Relaxed structures from a DFT study of Y on Te's site in free-standing monolayer 2H-MoTe2

They can include metastable forms and reference structures, such as a clean host or a free molecule. Learned potentials proposed many of the starting structures, and made any amorphous part.

A slab (Mo36Te71Y, charge -1), relaxed in HSE06:
108
Lattice="21.0747 0 0 -10.5374 18.2512 0 0 0 20" pbc="T T F"
Te 0 2.027 8.083
Te 3.556 2 8.124
Te 17.517 2 8.126
Te -1.755 5.122 8.125
Te 1.754 5.121 8.124
Te -8.736 17.212 8.125
Te 8.734 17.212 8.126
Te 7.031 2.029 8.223
Te 10.537 2.029 8.239
Te 14.043 2.029 8.225
Te 5.262 5.066 8.22
Te 8.781 5.069 8.24
Te 12.294 5.069 8.24
Te 15.811 5.066 8.22
Te -3.517 8.116 8.224
Te -0.001 8.141 8.201
Te 3.517 8.116 8.224
Te 7.025 8.112 8.24
Te 10.537 8.112 8.246
Te 14.05 8.111 8.24
Te -5.27 11.153 8.239
Te -1.759 11.163 8.225
Te 1.758 11.163 8.226
Te 5.269 11.153 8.24
Te 8.781 11.154 8.241
Te 12.293 11.154 8.241
Te -7.024 14.189 8.225
Te -3.506 14.189 8.225
Te 0 14.195 8.231
Te 3.506 14.189 8.226
Te 7.023 14.189 8.226
Te 10.537 14.202 8.221
Te -5.243 17.222 8.2
Te -1.747 17.234 8.225
Te 1.747 17.234 8.226
Te 5.242 17.222 8.202
Mo 1.767 3.047 9.833
Mo 19.308 3.047 9.833
Mo 10.536 18.239 9.833
Mo 0 6.094 9.945
Mo -7.016 18.246 9.945
Mo 7.015 18.245 9.946
Mo 5.245 3.028 9.984
Mo 8.778 3.04 10.023
Mo 12.297 3.04 10.023
Mo 15.829 3.029 9.986
Mo -3.49 6.07 9.985
Mo 3.489 6.07 9.984
Mo 7.018 6.08 10.019
Mo 10.537 6.082 10.029
Mo 14.057 6.08 10.02
Mo -5.266 9.124 10.023
Mo -1.756 9.132 10.003
Mo 1.755 9.132 10.003
Mo 5.265 9.123 10.023
Mo 8.78 9.126 10.029
Mo 12.294 9.126 10.029
Mo -7.025 12.171 10.023
Mo -3.51 12.169 10.02
Mo 0 12.168 10.016
Mo 3.509 12.169 10.02
Mo 7.025 12.171 10.024
Mo 10.537 12.176 10.02
Mo -8.782 15.236 9.985
Mo -5.262 15.206 10.003
Mo -1.756 15.209 10.016
Mo 1.756 15.209 10.017
Mo 5.262 15.207 10.005
Mo 8.782 15.235 9.986
Mo -3.507 18.247 10.003
Mo 0 18.247 10.02
Mo 3.507 18.247 10.005
Te 3.412 2.014 11.73
Te 17.662 2.013 11.731
Te -1.694 4.99 11.73
Te 1.693 4.99 11.73
Te -8.819 17.332 11.73
Te 8.819 17.331 11.732
Te 6.993 2.026 11.787
Te 10.537 2.025 11.807
Te 14.081 2.026 11.788
Te 5.237 5.052 11.776
Te 8.771 5.066 11.809
Te 12.303 5.066 11.81
Te 15.837 5.053 11.778
Te -3.496 8.085 11.788
Te 0 8.09 11.766
Te 3.495 8.084 11.788
Te 7.016 8.105 11.81
Te 10.537 8.111 11.815
Te 14.058 8.106 11.81
Te -1.755 11.147 11.802
Te 1.754 11.147 11.802
Te -5.267 11.155 11.807
Te 5.266 11.154 11.807
Te 8.782 11.163 11.81
Te 12.292 11.163 11.81
Te -7.039 14.223 11.788
Te -3.517 14.2 11.802
Te -0.001 14.195 11.801
Te 3.516 14.199 11.803
Te 7.039 14.223 11.789
Te 10.538 14.23 11.779
Te -5.287 17.248 11.766
Te -1.763 17.238 11.802
Te 1.762 17.238 11.803
Te 5.287 17.248 11.768
Y -0.003 2.026 11.917

A slab (Mo36Te71Y, charge -1), relaxed in HSE06:
108
Lattice="21.0747 0 0 -10.5374 18.2512 0 0 0 20" pbc="T T F"
Te 3.587 2.005 8.127
Te 17.488 2.004 8.126
Te -1.773 5.147 8.126
Te 1.774 5.146 8.127
Te -8.722 17.184 8.126
Te 8.724 17.185 8.126
Te 7.059 2.019 8.236
Te 14.017 2.019 8.236
Te -3.52 8.146 8.235
Te 3.522 8.145 8.236
Te -6.999 14.172 8.235
Te 7.001 14.172 8.236
Te 10.538 2.025 8.319
Te 5.243 5.055 8.34
Te 8.781 5.07 8.266
Te 12.295 5.07 8.266
Te 15.833 5.055 8.34
Te 0.001 8.11 8.327
Te 7.025 8.111 8.266
Te 10.538 8.112 8.32
Te 14.051 8.111 8.266
Te -5.265 11.155 8.318
Te -1.753 11.166 8.255
Te 1.755 11.165 8.255
Te 5.267 11.155 8.318
Te 8.782 11.154 8.266
Te 12.294 11.154 8.266
Te -3.5 14.192 8.255
Te 0.001 14.196 8.309
Te 3.502 14.192 8.255
Te 10.538 14.226 8.34
Te -5.27 17.239 8.327
Te -1.747 17.23 8.255
Te 1.748 17.23 8.255
Te 5.272 17.239 8.328
Te 0 2.028 8.544
Mo 2.03 3.2 9.927
Mo 19.044 3.201 9.925
Mo 10.538 17.934 9.925
Mo 3.413 0.058 10.008
Mo 17.663 0.058 10.009
Mo 5.281 2.919 10.036
Mo 15.795 2.918 10.036
Mo 0.001 5.969 10.008
Mo -3.411 6.157 10.035
Mo 3.413 6.156 10.036
Mo -8.667 15.26 10.035
Mo 8.669 15.261 10.036
Mo 7.085 0.031 10.054
Mo 13.991 0.031 10.054
Mo 8.747 3.058 10.068
Mo 12.329 3.058 10.068
Mo 10.538 6.044 10.071
Mo 7.061 6.104 10.063
Mo 14.015 6.104 10.063
Mo 5.266 9.087 10.068
Mo 8.747 9.146 10.071
Mo 12.329 9.146 10.071
Mo 15.811 9.088 10.067
Mo -1.812 9.162 10.054
Mo 1.813 9.162 10.054
Mo 0.001 12.133 10.064
Mo 10.538 12.127 10.063
Mo -3.47 12.192 10.066
Mo 3.471 12.192 10.066
Mo 7.057 12.19 10.068
Mo 14.019 12.19 10.067
Mo -5.264 15.143 10.054
Mo 5.266 15.143 10.054
Mo -1.785 15.227 10.064
Mo 1.787 15.227 10.064
Mo 0.001 18.203 10.066
Y -0.003 2.026 11.691
Te 10.538 2.024 11.818
Te 5.226 5.045 11.751
Te 15.851 5.045 11.751
Te 0.001 8.071 11.752
Te 10.538 8.112 11.823
Te -5.264 11.156 11.818
Te 5.265 11.156 11.818
Te 0.001 14.196 11.82
Te 10.538 14.246 11.75
Te -5.303 17.258 11.752
Te 5.305 17.258 11.752
Te 3.468 2.022 11.857
Te 7.027 2.017 11.874
Te 14.049 2.017 11.874
Te 17.608 2.023 11.858
Te -1.728 5.035 11.856
Te 1.729 5.034 11.857
Te 8.773 5.068 11.87
Te 12.303 5.068 11.87
Te -3.503 8.119 11.874
Te 3.504 8.118 11.874
Te 7.02 8.106 11.87
Te 14.056 8.106 11.87
Te -1.751 11.154 11.869
Te 1.752 11.153 11.869
Te 8.784 11.162 11.87
Te 12.292 11.162 11.87
Te -7.014 14.2 11.874
Te -3.51 14.2 11.869
Te 3.511 14.2 11.869
Te 7.015 14.2 11.874
Te -1.758 17.234 11.869
Te 1.759 17.234 11.869
Te -8.798 17.279 11.856
Te 8.8 17.279 11.858

A slab (Mo36Te71Y, charge +2, net moment 1 μB), relaxed in rev-vdW-DF2:
108
Lattice="21.2289 0 0 -10.6145 18.3848 0 0 0 20" pbc="T T F"
Te -0.002 2.045 7.896
Te 17.667 2.048 8.063
Te 3.55 2.056 8.059
Te -1.785 5.124 8.068
Te 1.772 5.077 8.12
Te -8.853 17.349 8.063
Te 8.875 17.377 8.118
Te 7.077 2.059 8.164
Te 10.612 2.052 8.185
Te 14.15 2.057 8.169
Te 5.309 5.107 8.18
Te 8.844 5.116 8.184
Te 12.373 5.116 8.18
Te 15.907 5.115 8.159
Te -3.552 8.166 8.17
Te 0.004 8.164 8.166
Te 3.547 8.151 8.184
Te 7.078 8.17 8.196
Te 10.608 8.175 8.192
Te 14.14 8.176 8.18
Te -5.316 11.233 8.185
Te -1.77 11.227 8.171
Te 1.78 11.225 8.181
Te 5.318 11.229 8.201
Te 8.847 11.234 8.195
Te 12.375 11.232 8.184
Te -7.09 14.29 8.163
Te -3.538 14.292 8.163
Te 0.007 14.295 8.179
Te 3.552 14.294 8.18
Te 7.098 14.301 8.182
Te 10.615 14.298 8.178
Te -5.306 17.362 8.158
Te -1.763 17.367 8.163
Te 1.775 17.368 8.17
Te 5.316 17.363 8.165
Mo 0.089 0.157 9.826
Mo 1.685 2.906 9.824
Mo -1.697 3.017 9.791
Mo 3.454 0.05 9.897
Mo 17.746 0.052 9.92
Mo -0.017 6.058 9.923
Mo 7.075 0.019 9.966
Mo 10.617 0 9.984
Mo 14.167 0.016 9.975
Mo 5.251 3.04 9.964
Mo 8.831 3.075 9.994
Mo 12.391 3.076 9.992
Mo 15.967 3.069 9.957
Mo 3.514 6.08 9.98
Mo 7.074 6.121 10.003
Mo 10.61 6.132 10.003
Mo 14.148 6.13 9.99
Mo 17.706 6.088 9.957
Mo -1.775 9.172 9.977
Mo 1.775 9.167 9.987
Mo 5.305 9.174 10.009
Mo 8.845 9.193 10.011
Mo 12.378 9.194 10.003
Mo 15.915 9.181 9.992
Mo 0.001 12.241 9.986
Mo -3.537 12.254 9.984
Mo 3.542 12.254 9.999
Mo 7.092 12.268 10.008
Mo 10.619 12.262 10.002
Mo 14.136 12.264 9.993
Mo -5.324 15.312 9.966
Mo -1.778 15.325 9.977
Mo 1.783 15.327 9.985
Mo 5.332 15.327 9.985
Mo -8.852 15.38 9.963
Mo 8.874 15.368 9.977
Te 17.804 2.052 11.74
Te -1.724 5.005 11.738
Te 1.695 4.955 11.727
Te -5.358 17.392 11.728
Te 8.94 17.506 11.726
Te 3.418 2.015 11.755
Te 7.043 2.043 11.788
Te 10.613 2.043 11.796
Te 14.186 2.055 11.782
Te 5.291 5.08 11.792
Te 8.843 5.103 11.818
Te 12.385 5.108 11.812
Te 15.929 5.101 11.781
Te -3.534 8.137 11.784
Te -0.003 8.111 11.762
Te 3.523 8.127 11.804
Te 7.074 8.163 11.823
Te 10.615 8.171 11.822
Te 14.152 8.169 11.811
Te -5.309 11.236 11.796
Te -1.77 11.217 11.794
Te 1.768 11.218 11.801
Te 5.31 11.234 11.811
Te 8.851 11.242 11.822
Te 12.385 11.24 11.817
Te -7.094 14.329 11.788
Te -3.549 14.306 11.788
Te 0 14.3 11.786
Te 3.553 14.31 11.8
Te 7.107 14.336 11.802
Te 10.628 14.328 11.79
Te -1.78 17.369 11.788
Te 1.784 17.373 11.793
Te 5.359 17.397 11.758
Te -8.884 17.481 11.752
Y -0.158 2.162 12.104

A slab (Mo36Te71Y, charge +1, net moment 2 μB), relaxed in rev-vdW-DF2:
108
Lattice="21.2289 0 0 -10.6145 18.3848 0 0 0 20" pbc="T T F"
Te 0 2.043 7.943
Te 3.552 2.045 8.094
Te 17.677 2.045 8.096
Te -1.778 5.118 8.095
Te 1.777 5.119 8.094
Te -8.84 17.351 8.094
Te 8.839 17.351 8.095
Te 7.075 2.055 8.192
Te 10.615 2.051 8.209
Te 14.154 2.055 8.192
Te 5.311 5.109 8.187
Te 8.848 5.112 8.208
Te 12.382 5.112 8.209
Te 15.918 5.109 8.188
Te -3.548 8.164 8.193
Te 0 8.177 8.174
Te 3.548 8.165 8.192
Te 7.081 8.171 8.208
Te 10.615 8.172 8.214
Te 14.148 8.171 8.209
Te -5.314 11.232 8.209
Te -1.774 11.235 8.193
Te 1.774 11.235 8.192
Te 5.314 11.232 8.209
Te 8.848 11.232 8.208
Te 12.381 11.232 8.209
Te -7.087 14.295 8.192
Te -3.541 14.295 8.192
Te 0 14.3 8.199
Te 3.541 14.296 8.192
Te 7.087 14.295 8.192
Te 10.614 14.296 8.188
Te -5.302 17.361 8.174
Te -1.767 17.368 8.192
Te 1.767 17.368 8.193
Te 5.302 17.361 8.174
Mo 0 0.098 9.827
Mo -1.684 3.015 9.829
Mo 1.685 3.016 9.827
Mo 3.494 0.026 9.929
Mo 17.735 0.026 9.93
Mo 0 6.078 9.93
Mo 7.067 0.01 9.993
Mo 10.614 0.001 10.009
Mo 14.162 0.01 9.994
Mo 5.262 3.06 9.979
Mo 8.835 3.07 10.016
Mo 12.394 3.07 10.017
Mo 15.966 3.06 9.98
Mo -3.512 6.092 9.981
Mo 3.512 6.092 9.979
Mo 7.071 6.126 10.015
Mo 10.614 6.13 10.025
Mo 14.158 6.126 10.016
Mo -1.773 9.18 9.994
Mo 1.773 9.18 9.993
Mo 5.307 9.181 10.016
Mo 8.846 9.193 10.025
Mo 12.383 9.192 10.025
Mo 15.922 9.181 10.017
Mo 0 12.248 10.004
Mo -3.539 12.256 10.01
Mo 3.539 12.257 10.009
Mo 7.086 12.263 10.016
Mo 10.614 12.263 10.016
Mo 14.143 12.263 10.017
Mo -5.32 15.324 9.993
Mo -1.777 15.326 10.004
Mo 1.777 15.325 10.004
Mo 5.32 15.324 9.994
Mo -8.864 15.362 9.98
Mo 8.864 15.362 9.98
Te 3.411 2.038 11.749
Te 17.817 2.037 11.75
Te 1.701 5 11.749
Te -8.904 17.477 11.749
Te 8.904 17.477 11.749
Te 7.037 2.048 11.804
Te 10.614 2.043 11.821
Te 14.192 2.048 11.805
Te -1.7 5 11.75
Te 5.283 5.093 11.801
Te 8.838 5.105 11.832
Te 12.39 5.105 11.833
Te 15.946 5.093 11.803
Te -3.523 8.135 11.805
Te 0 8.12 11.771
Te 3.523 8.135 11.804
Te 7.071 8.166 11.832
Te 10.614 8.171 11.838
Te 14.158 8.167 11.833
Te -5.307 11.236 11.821
Te -1.768 11.221 11.813
Te 1.768 11.221 11.813
Te 5.307 11.235 11.82
Te 8.847 11.243 11.833
Te 12.382 11.243 11.833
Te -7.1 14.332 11.805
Te -3.55 14.308 11.813
Te 0 14.3 11.808
Te 3.55 14.308 11.813
Te 7.1 14.331 11.805
Te 10.614 14.328 11.802
Te -5.351 17.39 11.771
Te -1.782 17.37 11.812
Te 1.782 17.37 11.813
Te 5.351 17.389 11.772
Y 0.003 2.042 12.057

A slab (Mo36Te71Y, net moment 1 μB), relaxed in rev-vdW-DF2:
108
Lattice="21.2289 0 0 -10.6145 18.3848 0 0 0 20" pbc="T T F"
Te -0.001 2.04 7.993
Te 3.53 2.039 8.138
Te 17.698 2.039 8.139
Te -1.774 5.144 8.089
Te 1.772 5.143 8.09
Te -8.816 17.335 8.098
Te 8.815 17.335 8.099
Te 10.614 2.049 8.228
Te 7.066 2.051 8.21
Te 14.161 2.051 8.211
Te 5.299 5.103 8.204
Te 8.842 5.105 8.227
Te 12.386 5.105 8.227
Te 15.928 5.103 8.205
Te -3.546 8.172 8.2
Te 0 8.198 8.177
Te 3.544 8.172 8.2
Te 7.077 8.167 8.22
Te 10.614 8.165 8.228
Te 14.151 8.167 8.221
Te -5.31 11.232 8.218
Te -1.774 11.247 8.2
Te 1.773 11.247 8.2
Te 5.309 11.232 8.218
Te 8.845 11.227 8.219
Te 12.382 11.227 8.219
Te -7.081 14.291 8.207
Te -3.538 14.299 8.204
Te 0 14.307 8.211
Te 3.537 14.299 8.205
Te 7.08 14.291 8.207
Te 10.614 14.289 8.188
Te -5.296 17.359 8.183
Te -1.767 17.37 8.212
Te 1.767 17.37 8.212
Te 5.296 17.359 8.184
Mo 0 0.025 9.825
Mo -1.661 3.091 9.851
Mo 1.659 3.09 9.85
Mo -0.001 6.105 9.932
Mo -7.107 18.371 9.949
Mo 7.106 18.372 9.95
Mo 7.065 0.005 10.011
Mo 10.614 0.001 10.028
Mo 14.163 0.005 10.012
Mo 5.264 3.059 9.997
Mo 8.832 3.063 10.034
Mo 12.396 3.063 10.034
Mo 15.963 3.059 9.997
Mo -3.499 6.105 9.988
Mo 3.498 6.104 9.988
Mo 7.063 6.125 10.028
Mo 10.614 6.124 10.039
Mo 14.165 6.125 10.029
Mo -1.773 9.197 9.999
Mo 1.772 9.197 9.999
Mo 5.304 9.184 10.025
Mo 8.844 9.188 10.035
Mo 12.384 9.188 10.035
Mo 15.924 9.184 10.025
Mo -3.538 12.261 10.019
Mo 0 12.256 10.014
Mo 3.537 12.261 10.02
Mo 7.08 12.256 10.026
Mo 10.614 12.258 10.022
Mo 14.148 12.256 10.025
Mo -5.31 15.326 10.006
Mo -1.775 15.325 10.019
Mo 1.774 15.325 10.019
Mo 5.31 15.326 10.007
Mo 8.867 15.347 9.985
Mo 12.36 15.347 9.985
Te 3.389 2.039 11.743
Te 17.838 2.04 11.744
Te 7.03 2.045 11.822
Te 10.614 2.043 11.837
Te 14.198 2.046 11.823
Te -1.688 5.032 11.771
Te 1.686 5.031 11.771
Te 5.266 5.094 11.811
Te 8.832 5.103 11.843
Te 12.395 5.103 11.843
Te 15.961 5.095 11.812
Te -3.518 8.143 11.811
Te 0 8.139 11.775
Te 3.516 8.143 11.812
Te 7.066 8.165 11.841
Te 10.614 8.168 11.846
Te 14.162 8.166 11.841
Te -5.305 11.235 11.83
Te -1.768 11.229 11.822
Te 1.767 11.229 11.822
Te 5.304 11.235 11.831
Te 8.846 11.239 11.838
Te 12.382 11.24 11.838
Te -7.1 14.327 11.807
Te -3.549 14.307 11.826
Te 0 14.301 11.823
Te 3.548 14.307 11.827
Te 7.099 14.326 11.808
Te 10.614 14.319 11.811
Te -5.344 17.381 11.794
Te -1.782 17.369 11.828
Te 1.781 17.369 11.829
Te 5.344 17.381 11.795
Te -8.902 17.45 11.762
Te 8.901 17.45 11.762
Y -0.002 1.928 12.007

A slab (Mo36Te71Y, charge -1), relaxed in rev-vdW-DF2:
108
Lattice="21.2289 0 0 -10.6145 18.3848 0 0 0 20" pbc="T T F"
Te 0 2.043 8.051
Te 3.572 2.021 8.11
Te 17.657 2.021 8.11
Te -1.767 5.147 8.11
Te 1.767 5.147 8.11
Te -8.81 17.346 8.111
Te 8.81 17.346 8.111
Te 7.079 2.044 8.209
Te 10.614 2.043 8.228
Te 14.15 2.044 8.209
Te 5.298 5.102 8.206
Te 8.844 5.106 8.226
Te 12.385 5.106 8.226
Te 15.931 5.102 8.206
Te -3.54 8.173 8.209
Te 0 8.195 8.188
Te 3.541 8.173 8.209
Te 7.075 8.17 8.226
Te 10.615 8.171 8.233
Te 14.155 8.17 8.226
Te -5.308 11.235 8.228
Te -1.771 11.244 8.21
Te 1.771 11.243 8.21
Te 5.308 11.235 8.228
Te 8.845 11.237 8.226
Te 12.384 11.237 8.226
Te -7.076 14.296 8.209
Te -3.532 14.294 8.21
Te 0 14.299 8.219
Te 3.532 14.294 8.21
Te 7.076 14.296 8.209
Te 10.615 14.31 8.206
Te -5.286 17.352 8.188
Te -1.761 17.361 8.21
Te 1.761 17.361 8.21
Te 5.286 17.351 8.188
Mo 0 0.013 9.848
Mo -1.758 3.058 9.848
Mo 1.759 3.058 9.847
Mo 3.536 0.001 9.951
Mo 17.693 0.001 9.951
Mo 5.276 3.046 9.992
Mo 15.953 3.046 9.992
Mo 8.838 3.062 10.032
Mo 12.391 3.062 10.032
Mo -3.507 6.111 9.992
Mo 0 6.126 9.951
Mo 3.507 6.11 9.992
Mo 7.068 6.124 10.028
Mo 10.615 6.125 10.038
Mo 14.161 6.124 10.028
Mo -5.302 9.187 10.032
Mo -1.769 9.199 10.011
Mo 1.769 9.199 10.011
Mo 5.302 9.187 10.032
Mo 8.842 9.194 10.038
Mo 12.387 9.194 10.038
Mo -7.078 12.264 10.032
Mo -3.532 12.26 10.028
Mo 0 12.254 10.024
Mo 3.532 12.26 10.028
Mo 7.078 12.264 10.032
Mo 10.615 12.266 10.028
Mo -5.301 15.318 10.011
Mo -1.771 15.322 10.024
Mo 1.772 15.322 10.024
Mo 5.302 15.318 10.011
Mo -8.845 15.357 9.993
Mo 8.845 15.357 9.992
Mo -3.533 18.381 10.011
Mo 0 18.378 10.028
Mo 3.533 18.381 10.011
Te 3.427 2.03 11.765
Te 7.04 2.041 11.819
Te 10.615 2.039 11.835
Te 14.189 2.041 11.819
Te 17.802 2.03 11.765
Te -1.703 5.017 11.765
Te 1.703 5.017 11.765
Te 5.272 5.087 11.806
Te 8.835 5.102 11.841
Te 12.395 5.102 11.841
Te 15.957 5.087 11.806
Te -3.518 8.141 11.819
Te 0 8.143 11.794
Te 3.518 8.141 11.819
Te 7.067 8.164 11.841
Te 10.615 8.171 11.844
Te 14.162 8.164 11.841
Te -5.304 11.237 11.835
Te -1.767 11.228 11.834
Te 1.767 11.228 11.834
Te 5.304 11.237 11.835
Te 8.847 11.247 11.841
Te 12.382 11.247 11.841
Te -7.092 14.332 11.82
Te -3.543 14.305 11.834
Te 0 14.299 11.829
Te 3.543 14.305 11.834
Te 7.092 14.332 11.819
Te 10.614 14.34 11.806
Te -5.332 17.378 11.794
Te -1.776 17.365 11.834
Te 1.776 17.365 11.834
Te 5.332 17.378 11.794
Te -8.89 17.466 11.765
Te 8.89 17.466 11.765
Y 0.001 2.044 11.949
